Relaxed point defects in ThMgPN (P4/nmm)

Each is one defect in a periodic cell, named by the atoms that it adds and removes. Nearby atoms may have rearranged, and its site needn't be the most stable one. Unless it was free, the lattice is the bulk crystal's, which may come from another functional.

One N vacancy (Mg32N31P32Th32, charge +3), loosely relaxed in r2SCAN:
127
Lattice="8.2597 8.2597 -9.0649 8.2597 -8.2597 -9.0649 -8.2597 8.2597 -9.0649" pbc="T T T"
P 7.234 7.246 -24.177
Mg 7.231 5.156 -22.661
Mg 5.152 7.235 -22.662
Mg 5.152 11.35 -22.662
P 5.142 5.152 -21.147
P 9.282 5.159 -21.134
P 5.148 9.293 -21.128
Th 3.097 3.306 -19.412
Th 7.222 3.083 -19.274
Th 11.357 3.105 -19.287
Th 3.096 7.274 -19.264
Th 3.096 11.311 -19.264
Th 7.212 7.225 -19.247
N 9.276 3.084 -18.155
N 3.097 5.159 -18.181
N 7.223 1.033 -18.079
N 11.356 1.033 -18.147
N 1.171 2.958 -18.128
N 5.02 2.957 -18.128
N 7.175 5.111 -18.13
N 11.356 5.15 -18.132
N 1.044 7.212 -18.103
N 5.148 7.212 -18.103
N 9.273 7.209 -18.129
N 3.096 9.292 -18.115
N 7.214 9.292 -18.129
N 1.044 11.373 -18.103
Th 9.338 1.033 -16.994
Th 13.373 1.033 -16.993
Th 9.288 5.147 -17.012
Th 1.046 5.157 -16.984
Th 5.147 5.157 -16.985
Th 1.024 9.292 -16.972
Th 5.168 9.292 -16.972
Th 1.046 13.427 -16.984
Th 0.82 1.032 -16.844
Th 5.373 1.033 -16.842
P 3.096 -1.014 -15.122
P 7.217 -1.013 -15.112
P 11.355 -1.021 -15.132
P -1.025 3.078 -15.112
P 3.095 3.079 -15.122
P 7.217 3.078 -15.112
P 11.355 3.085 -15.132
P -1.03 7.219 -15.127
P 3.096 7.217 -15.119
P 7.221 7.219 -15.126
P -1.03 11.365 -15.127
P 3.096 11.367 -15.119
Mg 3.096 -3.097 -13.591
Mg 7.22 -3.103 -13.596
Mg 11.355 -3.098 -13.648
Mg 1.037 -1.03 -13.567
Mg 5.154 -1.03 -13.568
Mg 9.299 -1.025 -13.597
Mg 3.096 1.033 -13.576
Mg 11.355 1.033 -13.596
Mg 1.037 3.096 -13.567
Mg 5.154 3.096 -13.568
Mg 9.299 3.091 -13.597
Mg -1.028 5.169 -13.597
Mg 3.095 5.163 -13.591
Mg 7.22 5.168 -13.596
Mg -3.101 7.235 -13.629
Mg 1.028 7.226 -13.599
Mg 5.163 7.226 -13.598
Mg -1.034 9.292 -13.602
Mg 3.095 9.292 -13.596
Mg -3.101 11.35 -13.63
Mg 1.029 11.359 -13.598
Mg -1.034 1.033 -13.544
Mg 7.226 1.033 -13.544
P 5.169 -3.101 -12.069
P 9.309 -3.108 -12.083
P 1.032 1.033 -12.053
P 5.159 1.033 -12.053
P 9.304 1.033 -12.063
P -3.117 5.174 -12.083
P 1.022 5.168 -12.069
P 5.169 5.168 -12.069
P 9.309 5.174 -12.083
P -3.116 9.293 -12.073
P 1.019 9.293 -12.075
P 5.171 9.293 -12.075
Th -5.164 7.019 -10.347
Th 7.232 -5.178 -10.21
Th 3.097 -1.035 -10.191
Th 7.241 -1.036 -10.182
Th -1.048 3.101 -10.182
Th 3.097 3.101 -10.191
Th 7.241 3.101 -10.183
Th -1.038 7.242 -10.209
Th 3.097 7.221 -10.222
Th 7.231 7.243 -10.211
N 5.176 -5.175 -9.089
N 7.278 -3.15 -9.065
N 5.18 -1.051 -9.064
N 3.097 1.033 -9.066
N 7.239 1.033 -9.064
N 1.013 3.116 -9.064
N 5.18 3.116 -9.064
N -5.163 5.166 -9.116
N -1.085 5.215 -9.065
N 3.096 5.175 -9.067
N 7.278 5.215 -9.065
N 1.016 7.241 -9.09
N 5.176 7.241 -9.089
N -7.089 7.367 -9.064
N -3.239 7.368 -9.063
N 7.229 -7.227 -9.014
N -3.112 3.113 -9.038
Th 5.164 -3.112 -7.947
Th 1.028 1.033 -7.939
Th 5.164 1.032 -7.939
Th -3.113 5.168 -7.92
Th 1.028 5.178 -7.947
Th 5.164 5.177 -7.947
P 3.096 -1.03 -6.077
P -1.038 3.106 -6.062
P 3.096 3.094 -6.077
Mg 3.096 -3.096 -4.583
Mg 1.032 -1.025 -4.564
Mg 3.096 1.033 -4.55
Mg 1.033 3.091 -4.564
Mg -1.034 1.033 -4.537
Mg -3.097 3.1 -4.533
P 1.048 1.033 -3.008

One N vacancy (Mg32N31P32Th32, charge +2, atomic moments summing to 0.4 μB), relaxed in r2SCAN:
127
Lattice="8.2597 8.2597 -9.0649 8.2597 -8.2597 -9.0649 -8.2597 8.2597 -9.0649" pbc="T T T"
P 7.235 7.24 -24.182
Mg 7.231 5.158 -22.662
Mg 5.158 7.231 -22.664
Mg 5.158 11.353 -22.664
P 5.15 5.154 -21.144
P 9.289 5.162 -21.142
P 5.155 9.292 -21.136
Th 7.227 3.093 -19.272
Th 11.359 3.101 -19.277
Th 3.1 3.236 -19.349
Th 7.221 7.226 -19.252
Th 3.099 7.256 -19.265
Th 3.099 11.33 -19.265
N 3.099 5.152 -18.164
N 7.219 1.033 -18.098
N 11.358 1.033 -18.137
N 1.115 3.016 -18.13
N 5.081 3.016 -18.13
N 9.282 3.088 -18.146
N 7.197 5.131 -18.131
N 11.358 5.154 -18.131
N 1.043 7.216 -18.114
N 5.154 7.216 -18.114
N 9.282 7.216 -18.13
N 3.099 9.292 -18.125
N 7.22 9.292 -18.131
N 1.042 11.368 -18.114
Th 9.322 1.033 -16.996
Th 13.395 1.032 -16.996
Th 1.039 5.159 -16.99
Th 5.159 5.16 -16.989
Th 9.292 5.154 -17.008
Th 1.03 9.292 -16.984
Th 5.167 9.292 -16.984
Th 1.038 13.425 -16.989
Th 0.894 1.032 -16.91
Th 5.302 1.033 -16.911
P 3.097 -1.017 -15.132
P 7.219 -1.02 -15.117
P 11.357 -1.027 -15.125
P -1.025 3.084 -15.117
P 3.097 3.081 -15.131
P 7.22 3.084 -15.117
P 11.357 3.091 -15.125
P -1.031 7.225 -15.119
P 3.097 7.222 -15.12
P 7.226 7.224 -15.119
P -1.031 11.359 -15.119
P 3.097 11.362 -15.12
Mg 3.097 -3.096 -13.601
Mg 7.223 -3.101 -13.597
Mg 11.357 -3.1 -13.626
Mg 1.038 -1.03 -13.584
Mg 5.157 -1.03 -13.584
Mg 9.297 -1.029 -13.599
Mg -1.031 1.032 -13.567
Mg 3.097 1.033 -13.59
Mg 7.226 1.032 -13.567
Mg 11.357 1.032 -13.597
Mg 1.038 3.095 -13.584
Mg 5.157 3.095 -13.584
Mg 9.297 3.094 -13.599
Mg -1.028 5.167 -13.597
Mg 3.097 5.161 -13.601
Mg 7.223 5.166 -13.597
Mg -3.1 7.233 -13.614
Mg 1.032 7.227 -13.599
Mg 5.163 7.227 -13.599
Mg -1.034 9.292 -13.592
Mg 3.098 9.292 -13.597
Mg -3.1 11.351 -13.614
Mg 1.032 11.358 -13.599
P 5.165 -3.098 -12.077
P 9.304 -3.106 -12.08
P 1.035 1.033 -12.066
P 5.16 1.033 -12.066
P 9.299 1.033 -12.071
P -3.109 5.171 -12.08
P 1.03 5.164 -12.077
P 5.165 5.163 -12.077
P 9.304 5.171 -12.079
P -3.113 9.293 -12.063
P 1.028 9.293 -12.075
P 5.167 9.293 -12.075
Th -5.161 7.089 -10.284
Th 7.231 -5.167 -10.206
Th 3.099 -1.033 -10.193
Th 7.237 -1.034 -10.187
Th -1.039 3.099 -10.187
Th 3.099 3.099 -10.193
Th 7.236 3.099 -10.187
Th -1.033 7.233 -10.207
Th 3.099 7.224 -10.212
Th 7.231 7.232 -10.207
N 5.174 -5.171 -9.081
N 7.26 -3.129 -9.065
N 5.174 -1.043 -9.065
N 3.099 1.033 -9.066
N 7.237 1.033 -9.066
N 1.022 3.109 -9.065
N 5.174 3.109 -9.065
N -5.161 5.173 -9.098
N -1.062 5.194 -9.066
N 3.099 5.171 -9.066
N 7.26 5.194 -9.066
N 1.023 7.237 -9.081
N 5.174 7.236 -9.081
N -7.145 7.309 -9.065
N -3.178 7.309 -9.065
N 7.238 -7.227 -9.034
N -3.106 3.109 -9.049
Th 5.165 -3.105 -7.943
Th 1.032 1.033 -7.938
Th 5.165 1.032 -7.938
Th -3.102 5.165 -7.924
Th 1.032 5.17 -7.944
Th 5.164 5.17 -7.943
P 3.097 -1.03 -6.065
P -1.034 3.099 -6.054
P 3.097 3.094 -6.065
Mg 3.097 -3.095 -4.561
Mg 1.035 -1.027 -4.549
Mg -1.031 1.032 -4.528
Mg 3.097 1.032 -4.539
Mg -3.097 3.098 -4.534
Mg 1.035 3.092 -4.549
P 1.048 1.033 -2.999

One Mg vacancy (Mg31N32P32Th32, charge -2), relaxed in r2SCAN:
127
Lattice="8.2597 8.2597 -9.0649 8.2597 -8.2597 -9.0649 -8.2597 8.2597 -9.0649" pbc="T T T"
P 7.277 7.282 -24.164
Mg 7.301 5.237 -22.662
Mg 5.182 7.245 -22.69
P 5.186 5.187 -21.164
P 9.344 5.215 -21.161
P 5.134 9.293 -21.14
Th 3.098 3.099 -19.275
Th 7.228 3.102 -19.261
Th 11.357 3.107 -19.259
Th 3.098 7.24 -19.268
Th 7.238 7.245 -19.254
Th 3.098 11.345 -19.268
N 3.097 1.033 -18.17
N 1.032 3.098 -18.158
N 5.163 3.098 -18.158
N 3.097 5.167 -18.17
N 3.098 13.417 -18.17
N 7.226 1.033 -18.138
N 11.357 1.032 -18.13
N 9.292 3.098 -18.13
N 7.231 5.159 -18.13
N 1.037 7.232 -18.129
N 5.158 7.232 -18.129
N 3.097 9.292 -18.13
N 7.222 9.292 -18.09
N 1.037 11.353 -18.129
N 5.158 11.353 -18.129
Th 1.054 1.032 -16.998
Th 5.141 1.032 -16.998
Th 9.282 1.032 -17.001
Th 13.432 1.032 -17.001
Th 1.05 5.151 -17.005
Th 5.144 5.151 -17.005
Th 9.288 5.162 -17
Th 1.045 9.292 -16.991
Th 5.149 9.292 -16.991
Th 1.05 13.433 -17.005
P 3.098 -1.101 -15.274
P 3.098 3.166 -15.274
P 7.178 -0.978 -15.099
P 11.357 -1.03 -15.118
P -0.983 3.042 -15.099
P 7.178 3.042 -15.099
P 11.357 3.094 -15.118
P -1.008 7.202 -15.096
P 7.203 7.202 -15.096
P 3.098 7.255 -15.12
P 3.098 11.329 -15.12
P -1.008 11.381 -15.096
Mg 3.098 -3.068 -13.688
Mg 3.098 5.133 -13.688
Mg 11.357 -3.081 -13.582
Mg 7.154 -3.023 -13.597
Mg 9.273 -1.015 -13.625
Mg 1.233 -0.829 -13.599
Mg 4.962 -0.83 -13.599
Mg 11.357 1.033 -13.597
Mg 1.233 2.895 -13.599
Mg 4.962 2.895 -13.599
Mg -3.077 3.08 -13.625
Mg 9.272 3.08 -13.625
Mg -0.959 5.088 -13.597
Mg 7.154 5.088 -13.597
Mg 11.357 5.146 -13.583
Mg -3.071 7.202 -13.599
Mg 1.051 7.206 -13.571
Mg 5.145 7.206 -13.571
Mg 9.267 7.202 -13.599
Mg -1.015 9.292 -13.61
Mg 3.098 9.292 -13.597
Mg 7.21 9.292 -13.61
Mg -3.071 11.383 -13.599
Mg 1.051 11.378 -13.571
Mg -1.005 1.033 -13.503
Mg 7.2 1.032 -13.503
P 9.269 -3.072 -12.099
P 5.111 -3.045 -12.096
P 9.321 1.033 -12.075
P -3.073 5.138 -12.1
P 1.085 5.111 -12.096
P 5.111 5.111 -12.096
P 9.269 5.139 -12.099
P -3.085 9.293 -12.103
P 1.037 9.293 -12.076
P 5.159 9.293 -12.076
P 0.964 1.033 -11.92
P 5.232 1.033 -11.92
Th 7.227 -5.158 -10.196
Th 3.097 -1.01 -10.199
Th 7.217 -1.014 -10.189
Th -1.022 3.08 -10.189
Th 3.098 3.076 -10.199
Th 7.217 3.08 -10.189
Th -5.162 7.226 -10.21
Th -1.032 7.223 -10.196
Th 3.098 7.218 -10.194
Th 7.227 7.223 -10.196
N 7.228 -7.227 -9.073
N 5.163 -5.162 -9.065
N 3.097 -3.096 -9.059
N 7.223 -3.101 -9.065
N -1.028 5.166 -9.065
N 3.098 5.161 -9.059
N 7.223 5.166 -9.065
N -7.227 7.227 -9.093
N -3.097 7.227 -9.093
N 1.032 7.227 -9.065
N 5.163 7.227 -9.065
N 1.032 -1.032 -9.036
N 5.162 -1.033 -9.036
N 3.097 1.033 -9.027
N 7.232 1.033 -9.025
N 1.032 3.097 -9.036
N 5.163 3.097 -9.036
Th 5.166 -3.098 -7.935
Th 1.032 1.032 -7.92
Th 5.163 1.032 -7.92
Th -3.115 5.173 -7.94
Th 1.029 5.162 -7.935
Th 5.166 5.162 -7.935
P 3.098 -1.044 -6.027
P -1.056 3.122 -6.031
P 3.098 3.108 -6.027
Mg 3.098 1.033 -4.531
Mg -3.115 3.119 -4.507
Mg 1.007 3.123 -4.534
P 1.022 1.033 -3.038
